Relaxed structures: Pm-3m Sr3BiN(100) on I41/a SrZnF4(001)

2 cells of Sr3BiN(100) on 2 of SrZnF4(001), with [001] along [100]; the film is strained by +4.2% and +4.2% in the plane and −1.6% along its normal. The learned potential PET-MAD placed the film on the substrate, for up to three pairs of terminations. DFT then relaxed up to 6 Å on each side of the interface, with the rest of the substrate held and the rest of the film rigid, and the same atoms of each slab alone.

The interface (10 Bi, 56 F, 10 N, 44 Sr and 14 Zn atoms), relaxed in r2SCAN+rVV10:
134
Lattice="5.4266 0 0 0 10.8533 0 0 0 60.48" pbc="T T F"
F 4.369 1.279 7.071
F 1.059 4.148 7.072
F 4.369 6.706 7.071
F 1.059 9.575 7.072
Zn 5.425 0 7.97
Sr 2.713 2.712 8.025
Zn 5.425 5.427 7.97
Sr 2.713 8.139 8.025
F 1.378 0.928 8.969
F 4.059 4.487 8.977
F 1.378 6.354 8.969
F 4.059 9.914 8.977
F 4.037 1.826 9.938
F 1.401 3.589 9.943
F 4.037 7.252 9.938
F 1.401 9.016 9.943
Zn 0 2.714 10.914
Sr 2.713 5.425 10.899
Zn 0 8.14 10.914
Sr 2.713 10.851 10.899
F 0.899 1.335 11.9
F 4.529 4.092 11.901
F 0.899 6.761 11.9
F 4.529 9.519 11.901
F 3.623 1.348 12.801
F 1.803 4.079 12.801
F 3.623 6.774 12.801
F 1.803 9.505 12.801
Sr 0 0 13.803
Zn 2.713 2.713 13.803
Sr 0 5.427 13.803
Zn 2.713 8.14 13.803
F 1.348 1.803 14.806
F 4.079 3.623 14.806
F 1.348 7.23 14.806
F 4.079 9.05 14.806
F 4.079 0.91 15.689
F 1.348 4.517 15.689
F 4.079 6.337 15.689
F 1.348 9.943 15.689
Zn 2.713 0 16.691
Sr 0 2.713 16.691
Zn 2.713 5.427 16.691
Sr 0 8.14 16.691
F 1.803 1.366 17.694
F 3.623 4.061 17.694
F 1.803 6.792 17.694
F 3.623 9.488 17.694
F 4.517 1.366 18.576
F 0.91 4.061 18.576
F 4.517 6.792 18.576
F 0.91 9.488 18.576
Zn 0 0 19.578
Sr 2.713 2.713 19.578
Zn 0 5.427 19.578
Sr 2.713 8.14 19.578
F 1.366 0.91 20.581
F 4.061 4.517 20.581
F 1.366 6.337 20.581
F 4.061 9.943 20.581
F 4.127 7.215 21.435
F 3.944 1.827 21.503
F 1.46 3.568 21.491
F 1.343 9.095 21.51
Zn 0.036 2.631 22.338
Sr 2.829 5.37 22.478
Zn 5.414 8.152 22.514
Sr 2.628 0.056 22.577
F 0.515 1.062 23.305
F 4.83 4.173 23.26
F 1.221 6.962 23.441
F 4.335 9.428 23.523
F 3.975 6.813 24.173
F 1.637 9.519 24.461
F 2.26 4.103 24.555
F 3.127 1.255 24.903
Sr 0.314 5.378 25.104
Zn 2.865 8.152 25.052
Sr 5.234 0.033 25.42
F 0.391 2.303 25.953
Zn 2.538 2.721 26.185
F 1.953 6.857 26.196
F 3.982 9.063 26.294
F 4.942 5.234 27.21
N 2.618 3.29 27.952
Sr 5.34 3.044 28.186
Sr 2.788 5.698 28.174
Sr 2.645 2.715 30.503
Bi 5.392 0.421 30.636
Bi 0.025 5.862 30.612
Sr 2.7 8.85 30.576
Sr 2.705 5.786 32.92
N 2.696 3.106 33.024
Sr 5.4 3.158 33.033
Sr 5.413 8.527 33.039
N 2.701 8.621 32.973
Sr 2.698 0.429 33.193
Bi 5.408 0.414 35.608
Sr 2.695 3.128 35.608
Bi 5.408 5.841 35.608
Sr 2.695 8.555 35.608
Sr 2.695 0.414 38.17
N 2.695 3.128 38.17
Sr 5.408 3.128 38.17
Sr 2.695 5.841 38.17
N 2.695 8.555 38.17
Sr 5.408 8.555 38.17
Bi 5.408 0.414 40.732
Sr 2.695 3.128 40.732
Bi 5.408 5.841 40.732
Sr 2.695 8.555 40.732
Sr 2.695 0.414 43.294
N 2.695 3.128 43.294
Sr 5.408 3.128 43.294
Sr 2.695 5.841 43.294
N 2.695 8.555 43.294
Sr 5.408 8.555 43.294
Bi 5.408 0.414 45.856
Sr 2.695 3.128 45.856
Bi 5.408 5.841 45.856
Sr 2.695 8.555 45.856
Sr 2.694 5.859 48.261
Sr 5.41 3.096 48.424
N 2.693 8.564 48.386
Sr 5.409 8.591 48.438
Sr 2.695 0.352 48.55
N 2.694 3.162 48.485
Bi 5.405 5.818 50.748
Sr 2.696 3.391 50.886
Bi 5.402 0.492 51.03
Sr 2.691 8.012 50.965
Sr 2.696 0.12 53.202
N 2.701 8.755 53.281
Sr 5.399 8.219 53.363

The strained slab of Pm-3m Sr3BiN(100) alone (10 Bi, 10 N and 30 Sr atoms), relaxed in r2SCAN+rVV10:
50
Lattice="5.4266 0 0 0 10.8533 0 0 0 38.4" pbc="T T F"
Sr 0.073 2.781 6.582
N 2.507 3.353 6.676
Sr 2.645 5.583 6.806
Bi 5.364 5.927 8.921
Sr 2.744 2.607 8.984
Sr 2.713 8.83 9.068
Bi 0.004 0.382 9.194
Sr 2.696 5.774 11.387
N 2.688 3.145 11.539
Sr 0.003 3.152 11.506
Sr 5.417 8.541 11.523
N 2.698 8.609 11.466
Sr 2.7 0.425 11.685
Bi 5.416 0.42 14.09
Sr 2.703 3.133 14.09
Bi 5.416 5.846 14.09
Sr 2.703 8.56 14.09
Sr 2.703 0.42 16.652
N 2.703 3.133 16.652
Sr 5.416 3.133 16.652
Sr 2.703 5.846 16.652
N 2.703 8.56 16.652
Sr 5.416 8.56 16.652
Bi 5.416 0.42 19.214
Sr 2.703 3.133 19.214
Bi 5.416 5.846 19.214
Sr 2.703 8.56 19.214
Sr 2.703 0.42 21.776
N 2.703 3.133 21.776
Sr 5.416 3.133 21.776
Sr 2.703 5.846 21.776
N 2.703 8.56 21.776
Sr 5.416 8.56 21.776
Bi 5.416 0.42 24.338
Sr 2.703 3.133 24.338
Bi 5.416 5.846 24.338
Sr 2.703 8.56 24.338
Sr 2.702 5.864 26.743
Sr 5.418 3.101 26.906
N 2.701 8.569 26.868
Sr 5.418 8.596 26.92
Sr 2.703 0.357 27.032
N 2.703 3.167 26.966
Bi 5.413 5.823 29.23
Sr 2.704 3.396 29.368
Sr 2.7 8.017 29.447
Bi 5.41 0.498 29.512
Sr 2.704 0.125 31.684
Sr 5.407 8.225 31.845
N 2.709 8.761 31.763
